Relaxed structures: Fm-3m NaCl(100) on P-3m1 AgScSe2(10-12)

5 cells of NaCl(100) on 2 of AgScSe2(10-12), with [011] along [1-210]; the film is strained by −1.0% and −4.0% in the plane and +1.2% along its normal. The learned potential PET-MAD placed the film on the substrate, for up to three pairs of terminations. DFT then relaxed up to 6 Å on each side of the interface, with the rest of the substrate held and the rest of the film rigid, and the same atoms of each slab alone.

The interface (20 Ag, 35 Cl, 35 Na, 20 Sc and 40 Se atoms), relaxed in r2SCAN+rVV10:
150
Lattice="3.8851 0 0 0 18.8386 0 0 0 56" pbc="T T F"
Se 1.942 3.783 7.283
Se 1.942 13.202 7.283
Se 1.943 0.106 7.639
Se 1.943 9.526 7.639
Sc 3.883 1.993 7.743
Sc 3.883 11.412 7.743
Ag 1.937 6.944 7.97
Ag 1.937 16.364 7.97
Se 3.883 6.162 9.664
Se 3.883 15.582 9.664
Ag 3.879 9.019 9.781
Ag 3.879 18.438 9.781
Sc 1.941 4.293 9.897
Sc 1.941 13.712 9.897
Se 0.001 2.423 10.306
Se 0.001 11.842 10.306
Se 1.942 8.6 11.986
Se 1.942 18.019 11.986
Ag 1.942 2.013 12.299
Sc 0 6.723 12.299
Ag 1.942 11.432 12.299
Sc 0 16.142 12.299
Se 1.942 4.845 12.613
Se 1.942 14.265 12.613
Se 0 1.584 14.34
Se 0 11.004 14.34
Ag 0 4.417 14.654
Sc 1.942 9.126 14.654
Ag 0 13.836 14.654
Sc 1.942 18.546 14.654
Se 0 7.249 14.968
Se 0 16.668 14.968
Se 1.942 3.988 16.694
Se 1.942 13.407 16.694
Sc 0 2.111 17.008
Ag 1.942 6.82 17.008
Sc 0 11.53 17.008
Ag 1.942 16.24 17.008
Se 1.942 0.233 17.322
Se 1.942 9.653 17.322
Se 0 6.391 19.049
Se 0 15.811 19.049
Sc 1.942 4.514 19.363
Ag 0 9.224 19.363
Sc 1.942 13.934 19.363
Ag 0 18.643 19.363
Se 0 2.637 19.676
Se 0 12.056 19.676
Se 1.942 8.795 21.403
Se 1.942 18.215 21.403
Ag 1.942 2.208 21.717
Sc 0 6.918 21.717
Ag 1.942 11.628 21.717
Sc 0 16.337 21.717
Se 1.942 5.041 22.03
Se 1.942 14.46 22.03
Se 0 1.78 23.757
Se 0 11.199 23.757
Ag 0 4.612 24.071
Sc 1.942 9.322 24.071
Ag 0 14.031 24.071
Sc 1.942 18.741 24.071
Se 0 7.442 24.43
Se 3.885 16.87 24.366
Se 1.942 13.692 26.095
Se 1.942 4.149 26.154
Sc 3.885 2.253 26.375
Ag 1.939 6.814 26.514
Sc 3.884 11.877 26.51
Ag 1.938 16.466 26.467
Se 1.942 0.423 26.657
Se 1.942 9.951 26.751
Ag 3.883 8.491 27.83
Se 3.883 16.21 28.54
Ag 3.884 18.77 28.693
Sc 1.941 14.333 28.773
Sc 1.941 4.38 28.863
Se 3.884 6.208 28.915
Se 3.884 2.544 29.017
Se 3.884 12.523 29.054
Cl 1.94 14.966 31.447
Na 3.882 16.976 31.542
Cl 1.94 4.05 31.607
Cl 1.939 0.054 31.7
Na 3.882 1.973 31.812
Na 3.882 5.97 31.884
Cl 1.94 7.748 31.945
Na 3.882 9.558 31.89
Na 3.882 13.1 31.93
Cl 1.94 11.34 32.058
Na 1.938 0.071 34.534
Cl 3.881 17.02 34.486
Cl 3.881 1.993 34.565
Na 1.938 3.891 34.639
Cl 3.881 5.735 34.644
Na 1.938 15.162 34.639
Na 1.938 7.668 34.672
Cl 3.881 9.518 34.739
Na 1.938 11.382 34.724
Cl 3.881 13.324 34.668
Cl 1.938 0.101 37.456
Na 3.881 1.985 37.456
Cl 1.938 3.869 37.456
Na 3.881 5.752 37.456
Cl 1.938 7.636 37.456
Na 3.881 9.52 37.456
Cl 1.938 11.404 37.456
Na 3.881 13.288 37.456
Cl 1.938 15.172 37.456
Na 3.881 17.055 37.456
Na 1.938 0.101 40.264
Cl 3.881 1.985 40.264
Na 1.938 3.869 40.264
Cl 3.881 5.752 40.264
Na 1.938 7.636 40.264
Cl 3.881 9.52 40.264
Na 1.938 11.404 40.264
Cl 3.881 13.288 40.264
Na 1.938 15.172 40.264
Cl 3.881 17.055 40.264
Cl 1.938 0.101 43.073
Na 3.881 1.985 43.073
Cl 1.938 3.869 43.073
Na 3.881 5.752 43.073
Cl 1.938 7.636 43.073
Na 3.881 9.52 43.073
Cl 1.938 11.404 43.073
Na 3.881 13.288 43.073
Cl 1.938 15.172 43.073
Na 3.881 17.055 43.073
Na 1.948 0.106 45.898
Cl 0 1.986 45.867
Na 1.948 3.874 45.898
Cl 0 5.754 45.867
Na 1.948 7.641 45.898
Cl 0 9.521 45.867
Na 1.948 11.409 45.898
Cl 0 13.289 45.867
Na 1.948 15.177 45.898
Cl 0 17.057 45.867
Na 3.884 1.985 48.63
Na 3.884 5.752 48.63
Na 3.884 9.52 48.63
Na 3.884 13.288 48.63
Na 3.884 17.056 48.63
Cl 1.941 0.1 48.746
Cl 1.941 3.868 48.746
Cl 1.941 7.635 48.746
Cl 1.941 11.403 48.746
Cl 1.941 15.171 48.746

The strained slab of Fm-3m NaCl(100) alone (35 Cl and 35 Na atoms), relaxed in r2SCAN+rVV10:
70
Lattice="3.8851 0 0 0 18.8386 0 0 0 30.24" pbc="T T F"
Cl 1.937 0.103 6.645
Cl 1.937 3.869 6.646
Cl 1.938 7.637 6.643
Cl 1.935 11.406 6.642
Cl 1.936 15.173 6.65
Na 3.879 1.988 6.763
Na 3.879 5.753 6.763
Na 3.878 9.524 6.762
Na 3.878 13.292 6.764
Na 3.878 17.057 6.762
Na 1.934 0.105 9.474
Cl 3.875 1.987 9.516
Na 1.934 3.872 9.481
Cl 3.876 5.755 9.517
Na 1.934 7.641 9.475
Cl 3.879 9.522 9.514
Na 1.935 11.409 9.474
Cl 3.878 13.29 9.517
Na 1.935 15.175 9.485
Cl 3.879 17.058 9.515
Cl 1.934 0.109 12.308
Na 3.877 1.992 12.308
Cl 1.934 3.876 12.308
Na 3.877 5.76 12.308
Cl 1.934 7.644 12.308
Na 3.877 9.528 12.308
Cl 1.934 11.412 12.308
Na 3.877 13.296 12.308
Cl 1.934 15.179 12.308
Na 3.877 17.063 12.308
Na 1.934 0.109 15.117
Cl 3.877 1.992 15.117
Na 1.934 3.876 15.117
Cl 3.877 5.76 15.117
Na 1.934 7.644 15.117
Cl 3.877 9.528 15.117
Na 1.934 11.412 15.117
Cl 3.877 13.296 15.117
Na 1.934 15.179 15.117
Cl 3.877 17.063 15.117
Cl 1.934 0.109 17.925
Na 3.877 1.992 17.925
Cl 1.934 3.876 17.925
Na 3.877 5.76 17.925
Cl 1.934 7.644 17.925
Na 3.877 9.528 17.925
Cl 1.934 11.412 17.925
Na 3.877 13.296 17.925
Cl 1.934 15.179 17.925
Na 3.877 17.063 17.925
Cl 3.881 1.994 20.719
Cl 3.881 5.762 20.719
Cl 3.881 9.529 20.719
Cl 3.881 13.297 20.719
Cl 3.881 17.065 20.719
Na 1.943 0.114 20.75
Na 1.943 3.882 20.75
Na 1.943 7.649 20.75
Na 1.943 11.417 20.75
Na 1.943 15.185 20.75
Na 3.88 1.993 23.482
Na 3.88 5.76 23.482
Na 3.88 9.528 23.482
Na 3.88 13.296 23.482
Na 3.88 17.064 23.482
Cl 1.937 0.108 23.598
Cl 1.937 3.875 23.598
Cl 1.937 7.643 23.598
Cl 1.937 11.411 23.598
Cl 1.937 15.179 23.598
